Relaxed point defects in TiGe3Sn4O12 (P-1)

Each is one defect in a periodic cell, named by the atoms that it adds and removes. Nearby atoms may have rearranged, and its site needn't be the most stable one. Unless it was free, the lattice is the bulk crystal's, which may come from another functional.

One Ti vacancy (Ge12O48Sn16Ti3, net moment 2 μB), relaxed in r2SCAN:
79
Lattice="4.9671 -2.8695 7.2899 4.9689 2.8685 -7.2915 4.9645 11.5024 14.5908" pbc="T T T"
Sn 6.127 2.414 -2.086
O 1.968 0.714 -1.502
O 7.017 0.731 -1.316
O 4.393 2.338 -1.181
O 7.135 3.84 -0.984
O 6.887 6.496 -0.857
O 4.629 4.959 -0.835
Ti 8.695 0.591 -0.256
Ge 3.738 3.464 0.094
Ge 8.71 3.594 0.084
Ge 6.199 5.051 0.164
O 0.399 0.604 0.824
O 5.384 0.584 0.963
O 8.001 2.147 0.987
O 5.351 3.663 1.133
O 3.054 2.237 1.213
O 7.797 4.887 1.155
O 5.555 6.473 1.239
O 7.79 8.055 1.218
Sn 1.29 1.992 2.057
Sn 6.24 1.99 2.079
Sn 8.677 6.439 2.327
Sn 6.187 -0.451 5.11
Sn 6.18 7.821 5.187
Sn 3.712 3.608 5.278
Sn 8.687 3.575 5.287
O 9.611 10.536 6.144
O 4.407 -0.554 6.163
O 9.373 7.841 6.326
O 7.121 9.392 6.26
O 7.109 0.92 6.353
O 4.647 2.095 6.436
O 6.878 3.625 6.417
O 9.596 5.143 6.428
O 4.623 5.153 6.441
O 7.099 6.321 6.394
Ge 8.703 9.326 7.277
Ge 3.717 6.462 7.448
Ge 8.687 6.461 7.415
Ge 6.237 2.18 7.462
Ge 6.208 5.04 7.464
Ge 11.176 5.036 7.47
O 10.47 12.214 8.077
O 10.282 9.499 8.297
O 7.803 10.658 8.274
O 5.314 0.818 8.445
O 7.811 2.047 8.434
O 8.032 7.935 8.401
O 5.549 3.606 8.52
O 7.788 5.193 8.49
O 5.308 6.373 8.49
O 10.268 6.366 8.475
Sn 8.771 12.304 9.253
Sn 6.226 8.014 9.508
Sn 11.131 8.012 9.509
Sn 8.662 3.568 9.608
Sn 8.716 9.091 12.288
Sn 13.643 9.221 12.3
Sn 6.206 4.944 12.47
O 9.566 10.691 13.068
O 6.94 9.23 13.304
O 9.62 7.633 13.446
O 11.897 9.245 13.398
O 7.122 6.528 13.55
O 7.105 3.449 13.701
O 9.358 4.972 13.652
Ti 6.511 10.939 14.317
Ti 10.876 10.912 14.324
Ge 6.215 7.926 14.478
Ge 11.21 7.926 14.494
Ge 8.689 6.449 14.611
O 10.433 9.318 15.436
O 12.759 10.886 15.404
O 7.792 7.798 15.545
O 7.818 10.785 15.5
O 10.288 6.628 15.601
O 8.003 5.064 15.728
Sn 8.722 9.395 16.649
O 9.529 7.989 20.548
